Relaxed crystal structures

Ag2HfSiO5 (I4/mmm), relaxed in r2SCAN:
{"group": "I4/mmm", "cell": {"a": 6.637, "c": 10.609}, "sites": [["Ag", "8h", 0.2112, 0.2112, 0], ["Hf", "4d", 0, 0.5, 0.25], ["Si", "4e", 0, 0, 0.3066], ["O", "4e", 0, 0, 0.1517], ["O", "16n", 0, 0.2557, 0.352]]}

Ag2HfSiO5 (Cmcm), relaxed in r2SCAN:
{"group": "Cmcm", "cell": {"a": 6.886, "b": 11.939, "c": 5.625}, "sites": [["Hf", "4c", 0, 0.118, 0.25], ["Si", "4c", 0, 0.6784, 0.25], ["O", "4a", 0, 0, 0], ["O", "8f", 0, 0.2465, 0.5075], ["O", "8g", 0.3056, 0.101, 0.25], ["Ag", "8g", 0.2908, 0.8983, 0.25]]}

Ag2HfSiO5 (Pnma), relaxed in r2SCAN:
{"group": "Pnma", "cell": {"a": 5.52, "b": 6.883, "c": 11.976}, "sites": [["Ag", "8d", 0.2366, 0.0447, 0.1523], ["Hf", "4c", 0.2422, 0.25, 0.8659], ["Si", "4c", 0.2301, 0.25, 0.4359], ["O", "4c", 0.0534, 0.25, 0.7213], ["O", "4c", 0.4228, 0.25, 0.5382], ["O", "4c", 0.4476, 0.25, 0.0191], ["O", "8d", 0.2276, 0.5559, 0.8602]]}

Ag2HfSiO5 (P21/c), relaxed in r2SCAN:
{"group": "P2_1/c", "cell": {"a": 13.816, "b": 5.515, "c": 13.724, "beta": 119.45}, "sites": [["Hf", "4e", 0.0626, 0.2403, 0.3682], ["O", "4e", 0.9992, 0.0441, 0.225], ["O", "4e", 0.1289, 0.4526, 0.519], ["O", "4e", 0.1301, 0.9244, 0.4649], ["Si", "4e", 0.1575, 0.7333, 0.5651], ["O", "4e", 0.2109, 0.2834, 0.3652], ["O", "4e", 0.9145, 0.1921, 0.374], ["Ag", "4e", 0.1943, 0.7388, 0.3413], ["Ag", "4e", 0.9022, 0.7563, 0.3498], ["Hf", "4e", 0.5623, 0.2471, 0.1946], ["O", "4e", 0.494, 0.0553, 0.2717], ["O", "4e", 0.6371, 0.4554, 0.1144], ["O", "4e", 0.6198, 0.9245, 0.1581], ["Si", "4e", 0.6576, 0.739, 0.0915], ["O", "4e", 0.7104, 0.2582, 0.3448], ["O", "4e", 0.4133, 0.206, 0.0425], ["Ag", "4e", 0.6947, 0.7633, 0.3509], ["Ag", "4e", 0.403, 0.761, 0.0522]]}

Ag2HfSiO5 (P4/nmm), relaxed in r2SCAN:
{"group": "P4/nmm", "origin": 2, "cell": {"a": 6.711, "c": 5.373}, "sites": [["Hf", "2c", 0.25, 0.25, 0.0544], ["Si", "2a", 0.75, 0.25, 0], ["Ag", "4e", 0, 0, 0.5], ["O", "8i", 0.25, 0.5474, 0.1671], ["O", "2c", 0.25, 0.25, 0.7051]]}

Ag2HfSiO5 (Pna21), relaxed in r2SCAN:
{"group": "Pna2_1", "cell": {"a": 13.236, "b": 6.602, "c": 10.971}, "sites": [["Hf", "4a", 0.3794, 0.5608, 0], ["Hf", "4a", 0.212, 0.2982, 0.783], ["Si", "4a", 0.4663, 0.3356, 0.7421], ["Si", "4a", 0.1799, 0.567, 0.5181], ["O", "4a", 0.466, 0.5397, 0.8272], ["O", "4a", 0.4807, 0.3895, 0.5963], ["O", "4a", 0.3588, 0.2222, 0.7528], ["O", "4a", 0.5528, 0.1752, 0.7894], ["O", "4a", 0.2553, 1.0302, 0.4092], ["O", "4a", 0.1842, 0.072, 0.6629], ["O", "4a", 0.1276, 0.366, 0.4614], ["O", "4a", 0.0977, 0.7512, 0.5161], ["O", "4a", 0.283, 0.6184, 0.4408], ["O", "4a", 0.2157, 0.5304, 0.6581], ["Ag", "4a", 0.1318, 0.7014, 1.0011], ["Ag", "4a", 0.0081, 0.6479, 0.7831], ["Ag", "4a", 0.4228, 0.7648, 0.5394], ["Ag", "4a", 0.2848, 0.8231, 0.75]]}

Ag2HfSiO5 (Pm), relaxed in r2SCAN:
{"group": "Pm", "cell": {"a": 24.249, "b": 6.565, "c": 5.958, "beta": 88.47}, "sites": [["Hf", "1b", 0, 0.5, 0.5], ["Hf", "1a", 0.0125, 0, 0.7517], ["Si", "1b", 0.0058, 0.5, 0.0023], ["Si", "1a", 0.0029, 0, 0.248], ["O", "2c", 0.0079, 0.3108, 0.8243], ["O", "2c", 0.0012, 0.1798, 0.4367], ["O", "1b", 0.0565, 0.5, 0.1766], ["O", "1b", 0.9558, 0.5, 0.1851], ["O", "1a", 0.056, 0, 0.0748], ["O", "1a", 0.9546, 0, 0.0593], ["Hf", "1a", 0.1442, 0, -0.0034], ["Hf", "1b", 0.1398, 0.5, 0.2443], ["Si", "1a", 0.1446, 0, 0.4927], ["Si", "1b", 0.1399, 0.5, 0.7421], ["O", "2c", 0.1431, 0.1844, 0.3133], ["O", "2c", 0.141, 0.3142, 0.9223], ["O", "1a", 0.0935, 0, 0.6767], ["O", "1a", 0.1935, 0, 0.6703], ["O", "1b", 0.0904, 0.5, 0.5647], ["O", "1b", 0.1912, 0.5, 0.5602], ["Hf", "1b", 0.2759, 0.5, 0.4825], ["Hf", "1a", 0.2807, 0, 0.729], ["Si", "1b", 0.2752, 0.5, -0.0219], ["Si", "1a", 0.2802, 0, 0.2269], ["O", "2c", 0.2769, 0.3158, 0.7984], ["O", "2c", 0.2788, 0.1861, 0.4073], ["O", "1b", 0.2263, 0.5, 0.1663], ["O", "1b", 0.326, 0.5, 0.1521], ["O", "1a", 0.2288, 0, 0.0564], ["O", "1a", 0.3296, 0, 0.039], ["Hf", "1a", 0.4208, 0, -0.045], ["Hf", "1b", 0.4068, 0.5, 0.2088], ["Si", "1a", 0.415, 0, 0.4598], ["Si", "1b", 0.417, 0.5, 0.7052], ["O", "2c", 0.4131, 0.1896, 0.2817], ["O", "2c", 0.4178, 0.3206, 0.8938], ["O", "1a", 0.3634, 0, 0.6416], ["O", "1a", 0.4641, 0, 0.6332], ["O", "1b", 0.3645, 0.5, 0.5403], ["O", "1b", 0.4673, 0.5, 0.5166], ["O", "1a", 0.498, 0, 0.0486], ["Ag", "1a", 0.5562, 0, 0.2879], ["Ag", "1a", 0.5604, 0, 0.8029], ["O", "1a", 0.6153, 0, 0.5295], ["Ag", "2c", 0.6653, 0.2508, 0.5478], ["O", "1b", 0.7156, 0.5, 0.5775], ["Ag", "1b", 0.7744, 0.5, 0.3208], ["Ag", "1b", 0.7727, 0.5, 0.83], ["O", "1b", 0.833, 0.5, 0.0672], ["Ag", "2c", 0.8847, 0.232, 0.0776], ["Ag", "1b", 0.5381, 0.5, 0.2911], ["Ag", "1b", 0.5417, 0.5, 0.7558], ["O", "1b", 0.5955, 0.5, 0.0299], ["Ag", "2c", 0.65, 0.2499, 0.0456], ["O", "1a", 0.7042, 0, 0.0514], ["Ag", "1a", 0.7653, 0, 0.2891], ["Ag", "1a", 0.7637, 0, 0.7958], ["O", "1a", 0.8234, 0, 0.5391], ["Ag", "2c", 0.8694, 0.2613, 0.5809], ["O", "1b", 0.9227, 0.5, 0.6248]]}

Ag2HfSiO5 (Fmmm), relaxed in r2SCAN:
{"group": "Fmmm", "cell": {"a": 6.955, "b": 16.137, "c": 16.266}, "sites": [["Ag", "8d", 0.25, 0, 0.25], ["Ag", "8e", 0.25, 0.25, 0], ["Ag", "8f", 0.25, 0.25, 0.25], ["Ag", "8g", 0.2041, 0, 0], ["Hf", "16m", 0, 0.1221, 0.3802], ["Si", "16m", 0, 0.1445, 0.1526], ["O", "8h", 0, 0.3402, 0], ["O", "8i", 0, 0, 0.3976], ["O", "16m", 0, 0.1126, 0.2497], ["O", "16m", 0, 0.2466, 0.1486], ["O", "32p", 0.1974, 0.1118, 0.1105]]}

Ag2HfSiO5 (P212121), relaxed in r2SCAN:
{"group": "P2_12_12_1", "cell": {"a": 9.459, "b": 9.521, "c": 5.286}, "sites": [["Hf", "4a", 0.8662, 0.0761, 0.855], ["Si", "4a", 0.4441, 0.7362, 0.8538], ["O", "4a", 0.2111, 0.447, 0.8978], ["O", "4a", 0.7269, 0.243, 0.7101], ["O", "4a", 0.9819, 0.9171, 0.0236], ["O", "4a", 0.9614, 0.2333, 0.1032], ["O", "4a", 0.0266, 0.1439, 0.5772], ["Ag", "4a", 0.7339, 0.2902, 0.2286], ["Ag", "4a", 0.1546, 0.9387, 0.6757]]}

Ag2HfSiO5 (P21/c), relaxed in r2SCAN:
{"group": "P2_1/n", "cell": {"a": 6.69, "b": 11.077, "c": 13.123, "beta": 93.32}, "sites": [["Hf", "4e", 0.309, 0.2324, 0.1302], ["Hf", "2a", 0, 0, 0], ["Hf", "2d", 0, 0, 0.5], ["Si", "4e", 0.1141, -0.0056, 0.2468], ["Si", "4e", 0.1953, 0.7439, 0.9161], ["O", "4e", 0.3142, 0.0739, 0.2274], ["O", "4e", 0.1624, 0.8508, 0.249], ["O", "4e", 0.9426, 1.0045, 0.1531], ["O", "4e", 1.0171, 0.046, 0.3483], ["O", "4e", 0.7516, 0.8943, 0.9824], ["O", "4e", 0.6796, 0.6501, 0.987], ["O", "4e", -0.0093, 0.7369, 0.844], ["O", "4e", 0.3818, 0.7854, 0.8504], ["O", "4e", 0.2485, 0.6089, -0.0377], ["O", "4e", 0.1656, 0.8351, 0.0133], ["Ag", "2b", 0.5, 0, 0], ["Ag", "2c", 0.5, 0, 0.5], ["Ag", "4e", 0.3675, -0.0021, 0.7808], ["Ag", "4e", 0.5652, 0.2286, 0.8508], ["Ag", "4e", 0.1253, 0.2583, 0.8721]]}

Ag2HfSiO5 (P212121), relaxed in r2SCAN:
{"group": "P2_12_12_1", "cell": {"a": 6.931, "b": 11.905, "c": 5.523}, "sites": [["Hf", "4a", 0.9223, 0.0612, 0.2453], ["O", "4a", 0.7171, 0.979, 0.0536], ["O", "4a", 0.1476, 0.1423, 0.4519], ["O", "4a", 0.0651, 0.1087, 0.9246], ["Si", "4a", 0.2223, 0.1572, 0.7335], ["O", "4a", 0.7585, 0.2095, 0.215], ["O", "4a", 0.0767, 0.9114, 0.2664], ["Ag", "4a", 0.747, 0.1976, 0.764], ["Ag", "4a", 0.0458, 0.9055, 0.745]]}

Ag2HfSiO5 (P21/c), relaxed in r2SCAN:
{"group": "P2_1/c", "cell": {"a": 10.691, "b": 5.755, "c": 7.694, "beta": 87.57}, "sites": [["Hf", "4e", 0.9609, 0.2437, 0.104], ["O", "4e", 0.0243, 0.9091, 0.152], ["O", "4e", 0.8797, 0.5273, -0.0337], ["O", "4e", 0.7917, 0.3661, 0.6806], ["Si", "4e", 0.751, 0.5268, 0.8499], ["O", "4e", 0.7201, 0.7895, 0.7928], ["O", "4e", 0.6301, 0.4119, 0.9493], ["Ag", "4e", 0.6318, 1.0296, -0.0033], ["Ag", "4e", 0.5391, 0.6436, 0.1884]]}

Ag2HfSiO5 (P21/c), relaxed in r2SCAN:
{"group": "P2_1/c", "cell": {"a": 6.969, "b": 5.514, "c": 13.735, "beta": 120.4}, "sites": [["Hf", "4e", 0.1192, 0.2461, 0.1932], ["O", "4e", 0.9904, 0.054, 0.2721], ["O", "4e", 0.2643, 0.4539, 0.1133], ["O", "4e", 0.2261, 0.9275, 0.1524], ["Si", "4e", 0.315, 0.7367, 0.0942], ["O", "4e", 0.4171, 0.2721, 0.3492], ["O", "4e", 0.8094, 0.2096, 0.0414], ["Ag", "4e", 0.387, 0.7473, 0.3497], ["Ag", "4e", 0.8029, 0.7604, 0.0509]]}

Na2HfSiO5 (P21/c), no spin, relaxed in r2SCAN:
{"group": "P2_1/c", "cell": {"a": 13.793, "b": 5.447, "c": 13.639, "beta": 119.34}, "sites": [["Hf", "4e", 0.0647, 0.2354, 0.3719], ["O", "4e", 0.9979, 0.0252, 0.2303], ["O", "4e", 0.1337, 0.4313, 0.5279], ["O", "4e", 0.124, 0.9014, 0.4603], ["Si", "4e", 0.1589, 0.7203, 0.5668], ["O", "4e", 0.2088, 0.2765, 0.3612], ["O", "4e", 0.9112, 0.2002, 0.3705], ["Na", "4e", 0.1796, 0.7391, 0.3284], ["Na", "4e", 0.9236, 0.7652, 0.3532], ["Hf", "4e", 0.5647, 0.2388, 0.1933], ["O", "4e", 0.4933, 0.0337, 0.2652], ["O", "4e", 0.6411, 0.4341, 0.1115], ["O", "4e", 0.6183, 0.9041, 0.1585], ["Si", "4e", 0.6594, 0.7242, 0.0916], ["O", "4e", 0.708, 0.2532, 0.3488], ["O", "4e", 0.4116, 0.213, 0.0423], ["Na", "4e", 0.6805, 0.7558, 0.3506], ["Na", "4e", 0.4218, 0.7652, 0.0687]]}

Na2HfSiO5 (Pna21), no spin, relaxed in r2SCAN:
{"group": "Pna2_1", "cell": {"a": 13.31, "b": 6.635, "c": 11.15}, "sites": [["Hf", "4a", 0.3739, 0.5571, 0], ["Hf", "4a", 0.2261, 0.3003, 0.777], ["Si", "4a", 0.481, 0.3573, 0.7492], ["Si", "4a", 0.1798, 0.5575, 0.5124], ["O", "4a", 0.477, 0.5457, 0.8436], ["O", "4a", 0.4936, 0.4264, 0.6096], ["O", "4a", 0.3775, 0.2252, 0.7524], ["O", "4a", 0.5697, 0.1998, 0.7934], ["O", "4a", 0.2538, 1.0328, 0.3971], ["O", "4a", 0.2092, 0.0846, 0.6466], ["O", "4a", 0.1158, 0.3631, 0.4683], ["O", "4a", 0.105, 0.7492, 0.5205], ["O", "4a", 0.2735, 0.5849, 0.4175], ["O", "4a", 0.232, 0.5196, 0.6431], ["Na", "4a", 0.1495, 0.737, 1.0408], ["Na", "4a", -0.0228, 0.5938, 0.8029], ["Na", "4a", 0.428, 0.6813, 0.494], ["Na", "4a", 0.2282, 0.8074, 0.7662]]}

Ag2HfSiO5 (P21/c), relaxed in r2SCAN+rVV10:
{"group": "P2_1/c", "cell": {"a": 13.768, "b": 5.496, "c": 13.667, "beta": 119.41}, "sites": [["Hf", "4e", 0.0623, 0.2404, 0.368], ["O", "4e", 0.9986, 0.0466, 0.2238], ["O", "4e", 0.129, 0.4513, 0.5193], ["O", "4e", 0.1301, 0.9238, 0.4641], ["Si", "4e", 0.1577, 0.7331, 0.5649], ["O", "4e", 0.2103, 0.2842, 0.364], ["O", "4e", 0.914, 0.1913, 0.3736], ["Ag", "4e", 0.1944, 0.7392, 0.3408], ["Ag", "4e", 0.9015, 0.7565, 0.3495], ["Hf", "4e", 0.562, 0.2483, 0.1945], ["O", "4e", 0.4931, 0.059, 0.2721], ["O", "4e", 0.6371, 0.4547, 0.1143], ["O", "4e", 0.619, 0.925, 0.1578], ["Si", "4e", 0.6577, 0.7392, 0.0917], ["O", "4e", 0.7099, 0.2578, 0.3452], ["O", "4e", 0.4122, 0.2061, 0.0429], ["Ag", "4e", 0.6949, 0.7657, 0.3513], ["Ag", "4e", 0.4026, 0.7621, 0.0517]]}

Ag2HfSiO5 (Pna21), relaxed in r2SCAN+rVV10:
{"group": "Pna2_1", "cell": {"a": 13.169, "b": 6.572, "c": 10.919}, "sites": [["Hf", "4a", 0.3804, 0.5575, 0], ["Hf", "4a", 0.2114, 0.2953, 0.783], ["Si", "4a", 0.4657, 0.3324, 0.7409], ["Si", "4a", 0.1804, 0.564, 0.5179], ["O", "4a", 0.4662, 0.5365, 0.8269], ["O", "4a", 0.4791, 0.3904, 0.5949], ["O", "4a", 0.3583, 0.2164, 0.7518], ["O", "4a", 0.5525, 0.1708, 0.7877], ["O", "4a", 0.2554, 0.0261, 0.4104], ["O", "4a", 0.1817, 0.0667, 0.6646], ["O", "4a", 0.1277, 0.3628, 0.4607], ["O", "4a", 0.0969, 0.7472, 0.5155], ["O", "4a", 0.2843, 0.614, 0.4406], ["O", "4a", 0.2169, 0.5292, 0.6585], ["Ag", "4a", 0.1329, 0.704, -0.0009], ["Ag", "4a", 0.0105, 0.6532, 0.7808], ["Ag", "4a", 0.422, 0.7715, 0.5391], ["Ag", "4a", 0.2868, 0.8215, 0.7502]]}

Ag2HfSiO5 (Pna21), relaxed in r2SCAN:
{"group": "Pna2_1", "cell": {"a": 11.977, "b": 6.908, "c": 5.52}, "sites": [["Hf", "4a", 0.0625, 0.1731, 0.2453], ["O", "4a", 0.9875, 0.9602, 0.0549], ["O", "4a", 0.1413, 0.4018, 0.4477], ["O", "4a", 0.1147, 0.311, 0.9242], ["Si", "4a", 0.1575, 0.4724, 0.7306], ["O", "4a", 0.2101, 0.0131, 0.2726], ["O", "4a", 0.9136, 0.3291, 0.2644], ["Ag", "4a", 0.1953, 0.9907, 0.7384], ["Ag", "4a", 0.9046, 0.2984, 0.7422]]}

Na2HfSiO5 (P21/c), no spin, relaxed in r2SCAN:
{"group": "P2_1/c", "cell": {"a": 8.089, "b": 9.511, "c": 6.673, "beta": 113.02}, "sites": [["Na", "4e", 0.0184, 0.1526, 0.3997], ["Na", "4e", 0.4282, 0.2013, 0.9229], ["Hf", "4e", 0.2061, 0.5376, 0.6211], ["Si", "4e", 0.3377, 0.5957, 0.1695], ["O", "4e", 0.0403, 0.133, 0.0537], ["O", "4e", 0.2017, 0.5395, 0.933], ["O", "4e", 0.2712, 0.5191, 0.3443], ["O", "4e", 0.3244, 0.7345, 0.6915], ["O", "4e", 0.4493, 0.0726, 0.2683]]}

Ag2HfSiO5 (P21/c), relaxed in r2SCAN+rVV10:
{"group": "P2_1/c", "cell": {"a": 7.896, "b": 9.649, "c": 6.584, "beta": 111.73}, "sites": [["Ag", "4e", 0.0884, 0.1648, 0.4837], ["Ag", "4e", 0.3773, 0.2112, 0.8898], ["Hf", "4e", 0.2117, 0.5416, 0.6335], ["Si", "4e", 0.3384, 0.6002, 0.1796], ["O", "4e", 0.0379, 0.1275, 0.048], ["O", "4e", 0.1917, 0.5437, 0.9455], ["O", "4e", 0.2919, 0.5176, 0.3685], ["O", "4e", 0.321, 0.734, 0.7048], ["O", "4e", 0.4502, 0.0752, 0.2933]]}
